Relaxed structures: Fm-3m TiN(100) on Fm-3m Rb2Se(111)

15 cells of TiN(100) on 5 of Rb2Se(111), with [01-2] along [1-21]; the film is strained by +3.4% and −0.5% in the plane and −0.4% along its normal. The learned potential PET-MAD placed the film on the substrate, for up to three pairs of terminations. DFT then relaxed up to 6 Å on each side of the interface, with the rest of the substrate held and the rest of the film rigid, and the same atoms of each slab alone.

The interface (90 N, 40 Rb, 20 Se and 90 Ti atoms), relaxed in r2SCAN+rVV10:
240
Lattice="0 9.789 0 -14.1292 -4.8945 0 0 0 43.2" pbc="T T F"
Rb -8.48 -1.625 7.152
Rb -11.306 3.27 7.152
Rb -5.654 3.27 7.152
Rb -0.003 3.27 7.152
Rb -2.828 8.164 7.152
Se -11.306 0.01 8.323
Se -5.654 0.01 8.323
Se -0.003 0.01 8.323
Se -8.48 4.905 8.323
Se -2.828 4.905 8.323
Rb -11.303 -3.257 9.53
Rb -8.477 1.638 9.53
Rb -2.825 1.638 9.53
Rb -5.651 6.532 9.53
Rb 0.001 6.532 9.53
Rb -11.303 0 11.826
Rb -5.652 0 11.826
Rb 0 0 11.826
Rb -8.477 4.895 11.826
Rb -2.826 4.895 11.826
Se -11.303 -3.263 12.98
Se -8.477 1.632 12.98
Se -2.826 1.631 12.98
Se -5.652 6.526 12.98
Se 0 6.526 12.98
Rb -8.477 -1.632 14.133
Rb -11.303 3.263 14.133
Rb -5.652 3.263 14.133
Rb 0 3.263 14.133
Rb -2.826 8.158 14.133
Rb -11.303 -3.263 16.441
Rb -8.477 1.632 16.441
Rb -2.826 1.631 16.441
Rb -5.652 6.526 16.441
Rb 0 6.526 16.441
Se -8.477 -1.632 17.594
Se -11.303 3.263 17.594
Se -5.652 3.263 17.594
Se 0 3.263 17.594
Se -2.826 8.158 17.594
Rb -11.303 0 18.748
Rb -5.652 0 18.748
Rb 0 0 18.748
Rb -8.477 4.895 18.748
Rb -2.826 4.895 18.748
Rb -8.486 -1.63 21.043
Rb -5.675 3.24 21.042
Rb -11.322 3.264 21.017
Rb -0.002 3.275 21.044
Rb -2.799 8.154 21.025
Se -8.503 4.878 22.027
Se -5.635 -0.054 22.106
Se -11.329 0.066 22.126
Se -14.094 4.902 22.117
Se -2.86 4.876 22.125
Rb -11.294 -3.26 22.648
Rb -8.474 1.622 22.705
Rb -2.837 1.639 22.713
Rb -5.66 6.513 22.676
Rb -0.019 6.525 22.784
N -7.589 -2.005 25.509
N -10.404 -1.039 25.55
N -13.251 -0.038 25.53
N -3.804 -0.025 25.527
N -6.659 0.955 25.544
N -9.459 1.919 25.507
N -0.055 1.927 25.532
N -12.305 2.888 25.505
N -2.872 2.88 25.523
N -5.71 3.878 25.508
N -11.344 5.837 25.501
N -4.754 6.814 25.501
Ti -5.7 -0.963 25.62
Ti -11.349 0.911 25.61
Ti -13.262 4.847 25.614
Ti -3.783 4.846 25.615
N -8.525 4.853 25.599
N -1.914 5.847 25.557
N -1.002 8.753 25.557
Ti -9.449 -2.988 25.701
Ti -12.305 -1.973 25.695
Ti -8.529 -0.073 25.706
Ti -1.914 0.918 25.722
Ti -4.783 1.92 25.689
Ti -7.581 2.928 25.715
Ti -10.4 3.88 25.668
Ti -0.995 3.873 25.685
Ti -6.663 5.811 25.712
Ti -2.874 7.791 25.689
Ti -0.053 6.82 25.756
N -5.699 -1.017 27.625
N -11.354 0.938 27.622
N -4.762 1.92 27.65
N -10.412 3.874 27.639
N -0.989 3.873 27.649
N -13.235 4.85 27.624
N -3.817 4.857 27.622
N -2.876 7.793 27.649
N -9.47 -2.975 27.658
N -12.295 -2 27.652
Ti -7.564 -1.992 27.677
Ti -10.419 -1.014 27.683
Ti -13.225 -0.038 27.68
N -8.528 -0.044 27.657
Ti -3.829 -0.046 27.678
Ti -6.643 0.931 27.681
N -1.935 0.938 27.668
Ti -9.486 1.911 27.666
Ti -0.04 1.913 27.679
Ti -12.282 2.897 27.665
N -7.584 2.897 27.665
Ti -2.883 2.903 27.672
Ti -5.68 3.886 27.678
Ti -8.535 4.853 27.702
Ti -11.369 5.822 27.662
N -6.643 5.832 27.663
Ti -1.952 5.827 27.686
Ti -4.763 6.815 27.655
N -0.049 6.811 27.688
Ti -0.98 8.774 27.691
Ti -9.469 -2.981 29.743
Ti -12.296 -1.999 29.737
Ti -5.703 -1.015 29.731
Ti -8.527 -0.042 29.738
Ti -11.349 0.938 29.732
Ti -1.932 0.938 29.742
Ti -4.759 1.92 29.736
Ti -7.589 2.897 29.744
Ti -10.417 3.872 29.736
Ti -0.995 3.875 29.741
Ti -13.235 4.857 29.732
Ti -3.815 4.85 29.732
Ti -6.636 5.837 29.738
Ti -0.046 6.813 29.746
Ti -2.882 7.789 29.74
N -7.585 -1.998 29.777
N -10.411 -1.021 29.779
N -13.236 -0.04 29.779
N -3.819 -0.04 29.778
N -6.643 0.94 29.779
N -9.47 1.916 29.775
N -0.049 1.917 29.778
N -12.295 2.896 29.773
N -2.875 2.896 29.777
N -5.701 3.876 29.777
N -8.527 4.853 29.788
N -11.353 5.832 29.773
N -1.934 5.832 29.782
N -4.758 6.813 29.771
N -0.992 8.77 29.784
N -9.467 -2.978 31.84
N -12.293 -2 31.84
N -5.699 -1.021 31.84
N -8.525 -0.042 31.84
N -11.351 0.937 31.84
N -1.932 0.937 31.84
N -4.757 1.916 31.84
N -7.583 2.895 31.84
N -10.409 3.874 31.84
N -0.99 3.874 31.84
N -13.235 4.853 31.84
N -3.816 4.853 31.84
N -6.641 5.832 31.84
N -0.048 6.811 31.84
N -2.874 7.789 31.84
Ti -7.586 -1.998 31.866
Ti -10.411 -1.019 31.866
Ti -13.237 -0.04 31.866
Ti -3.818 -0.04 31.866
Ti -6.644 0.939 31.866
Ti -9.47 1.918 31.866
Ti -0.05 1.918 31.866
Ti -12.295 2.897 31.866
Ti -2.876 2.897 31.866
Ti -5.702 3.876 31.866
Ti -8.528 4.855 31.866
Ti -11.353 5.834 31.866
Ti -1.934 5.834 31.866
Ti -4.76 6.813 31.866
Ti -0.992 8.77 31.866
Ti -9.469 -2.979 33.938
Ti -12.295 -2 33.938
Ti -5.702 -1.021 33.938
Ti -8.527 -0.042 33.938
Ti -11.353 0.937 33.938
Ti -1.934 0.937 33.938
Ti -4.76 1.916 33.938
Ti -7.585 2.895 33.938
Ti -10.411 3.874 33.938
Ti -0.992 3.874 33.938
Ti -13.237 4.853 33.938
Ti -3.818 4.853 33.938
Ti -6.643 5.831 33.938
Ti -0.05 6.81 33.938
Ti -2.876 7.789 33.938
N -7.584 -2 33.958
N -10.409 -1.021 33.958
N -13.235 -0.043 33.958
N -3.816 -0.042 33.958
N -6.642 0.936 33.958
N -9.468 1.915 33.958
N -0.048 1.915 33.958
N -12.293 2.894 33.958
N -2.874 2.894 33.958
N -5.7 3.873 33.958
N -8.526 4.852 33.958
N -11.351 5.831 33.958
N -1.932 5.831 33.958
N -4.758 6.81 33.958
N -0.99 8.768 33.958
Ti -7.584 -2 35.925
Ti -10.41 -1.021 35.925
Ti -13.236 -0.042 35.925
Ti -3.816 -0.042 35.925
Ti -6.642 0.936 35.925
Ti -9.468 1.915 35.925
Ti -0.048 1.915 35.925
Ti -12.294 2.894 35.925
Ti -2.874 2.894 35.925
Ti -5.7 3.873 35.925
Ti -8.526 4.852 35.925
Ti -11.352 5.831 35.925
Ti -1.932 5.831 35.925
Ti -4.758 6.81 35.925
Ti -0.99 8.768 35.925
N -9.467 -2.977 36.092
N -12.293 -1.998 36.092
N -5.7 -1.02 36.092
N -8.525 -0.041 36.092
N -11.351 0.938 36.092
N -1.932 0.938 36.092
N -4.758 1.917 36.092
N -7.583 2.896 36.092
N -10.409 3.875 36.092
N -0.99 3.875 36.092
N -13.235 4.854 36.092
N -3.816 4.854 36.092
N -6.642 5.833 36.092
N -0.048 6.812 36.092
N -2.874 7.79 36.092

The strained slab of Fm-3m TiN(100) alone (90 N and 90 Ti atoms), relaxed in r2SCAN+rVV10:
180
Lattice="0 9.789 0 -14.1292 -4.8945 0 0 0 24" pbc="T T F"
N -7.583 -1.996 6.72
N -10.409 -1.017 6.72
N -13.235 -0.038 6.72
N -3.815 -0.038 6.72
N -6.641 0.941 6.72
N -9.467 1.92 6.72
N -0.047 1.92 6.72
N -12.293 2.899 6.72
N -2.873 2.899 6.72
N -5.699 3.878 6.72
N -8.525 4.857 6.72
N -11.351 5.836 6.72
N -1.931 5.836 6.72
N -4.757 6.814 6.72
N -0.989 8.772 6.72
Ti -9.467 -2.975 6.88
Ti -12.293 -1.996 6.88
Ti -5.699 -1.017 6.88
Ti -8.525 -0.038 6.88
Ti -11.351 0.941 6.88
Ti -1.931 0.941 6.88
Ti -4.757 1.92 6.88
Ti -7.583 2.899 6.88
Ti -10.409 3.877 6.88
Ti -0.989 3.878 6.88
Ti -13.235 4.856 6.88
Ti -3.815 4.856 6.88
Ti -6.641 5.835 6.88
Ti -0.047 6.814 6.88
Ti -2.873 7.793 6.88
N -9.467 -2.974 8.843
N -12.293 -1.996 8.843
N -5.699 -1.017 8.843
N -8.525 -0.038 8.843
N -11.351 0.941 8.843
N -1.931 0.941 8.843
N -4.757 1.92 8.843
N -7.583 2.899 8.843
N -10.409 3.878 8.843
N -0.989 3.878 8.843
N -13.234 4.857 8.843
N -3.815 4.857 8.843
N -6.641 5.836 8.843
N -0.047 6.815 8.843
N -2.873 7.793 8.843
Ti -7.583 -1.996 8.879
Ti -10.409 -1.017 8.879
Ti -13.234 -0.038 8.879
Ti -3.815 -0.038 8.879
Ti -6.641 0.941 8.879
Ti -9.467 1.92 8.879
Ti -0.047 1.92 8.879
Ti -12.293 2.899 8.879
Ti -2.873 2.899 8.879
Ti -5.699 3.878 8.879
Ti -8.525 4.857 8.879
Ti -11.351 5.836 8.879
Ti -1.931 5.836 8.879
Ti -4.757 6.815 8.879
Ti -0.989 8.772 8.879
Ti -9.466 -2.974 10.933
Ti -12.292 -1.996 10.933
Ti -5.699 -1.017 10.933
Ti -8.525 -0.038 10.933
Ti -11.35 0.941 10.933
Ti -1.931 0.941 10.933
Ti -4.757 1.92 10.933
Ti -7.583 2.899 10.933
Ti -10.409 3.878 10.933
Ti -0.989 3.878 10.933
Ti -13.234 4.857 10.933
Ti -3.815 4.857 10.933
Ti -6.641 5.836 10.933
Ti -0.047 6.814 10.933
Ti -2.873 7.793 10.933
N -7.583 -1.996 10.977
N -10.409 -1.017 10.977
N -13.234 -0.038 10.977
N -3.815 -0.038 10.977
N -6.641 0.941 10.977
N -9.467 1.92 10.977
N -0.047 1.92 10.977
N -12.292 2.899 10.977
N -2.873 2.899 10.977
N -5.699 3.878 10.977
N -8.525 4.857 10.977
N -11.35 5.835 10.977
N -1.931 5.836 10.977
N -4.757 6.814 10.977
N -0.989 8.772 10.977
N -9.465 -2.975 13.037
N -12.291 -1.996 13.037
N -5.697 -1.017 13.037
N -8.523 -0.039 13.037
N -11.349 0.94 13.037
N -1.93 0.94 13.037
N -4.755 1.919 13.037
N -7.581 2.898 13.037
N -10.407 3.877 13.037
N -0.988 3.877 13.037
N -13.233 4.856 13.037
N -3.814 4.856 13.037
N -6.639 5.835 13.037
N -0.046 6.814 13.037
N -2.872 7.793 13.037
Ti -7.584 -1.994 13.063
Ti -10.409 -1.015 13.063
Ti -13.235 -0.036 13.063
Ti -3.816 -0.036 13.063
Ti -6.642 0.943 13.063
Ti -9.467 1.921 13.063
Ti -0.048 1.921 13.063
Ti -12.293 2.9 13.063
Ti -2.874 2.9 13.063
Ti -5.7 3.879 13.063
Ti -8.526 4.858 13.063
Ti -11.351 5.837 13.063
Ti -1.932 5.837 13.063
Ti -4.758 6.816 13.063
Ti -0.99 8.774 13.063
Ti -9.467 -2.975 15.135
Ti -12.293 -1.997 15.135
Ti -5.7 -1.018 15.135
Ti -8.525 -0.039 15.135
Ti -11.351 0.94 15.135
Ti -1.932 0.94 15.135
Ti -4.758 1.919 15.135
Ti -7.583 2.898 15.135
Ti -10.409 3.877 15.135
Ti -0.99 3.877 15.135
Ti -13.235 4.856 15.135
Ti -3.816 4.856 15.135
Ti -6.641 5.835 15.135
Ti -0.048 6.814 15.135
Ti -2.874 7.793 15.135
N -7.582 -1.997 15.155
N -10.407 -1.018 15.155
N -13.233 -0.039 15.155
N -3.814 -0.039 15.155
N -6.64 0.94 15.155
N -9.466 1.919 15.155
N -0.046 1.919 15.155
N -12.291 2.897 15.155
N -2.872 2.898 15.155
N -5.698 3.876 15.155
N -8.524 4.855 15.155
N -11.35 5.834 15.155
N -1.93 5.834 15.155
N -4.756 6.813 15.155
N -0.988 8.771 15.155
Ti -7.582 -1.997 17.122
Ti -10.408 -1.018 17.122
Ti -13.234 -0.039 17.122
Ti -3.814 -0.039 17.122
Ti -6.64 0.94 17.122
Ti -9.466 1.919 17.122
Ti -0.046 1.919 17.122
Ti -12.292 2.897 17.122
Ti -2.872 2.897 17.122
Ti -5.698 3.876 17.122
Ti -8.524 4.855 17.122
Ti -11.35 5.834 17.122
Ti -1.93 5.834 17.122
Ti -4.756 6.813 17.122
Ti -0.988 8.771 17.122
N -9.465 -2.974 17.288
N -12.291 -1.995 17.288
N -5.698 -1.016 17.288
N -8.523 -0.037 17.288
N -11.349 0.941 17.288
N -1.93 0.942 17.288
N -4.756 1.92 17.288
N -7.581 2.899 17.288
N -10.407 3.878 17.288
N -0.988 3.878 17.288
N -13.233 4.857 17.288
N -3.814 4.857 17.288
N -6.64 5.836 17.288
N -0.046 6.815 17.288
N -2.872 7.794 17.288
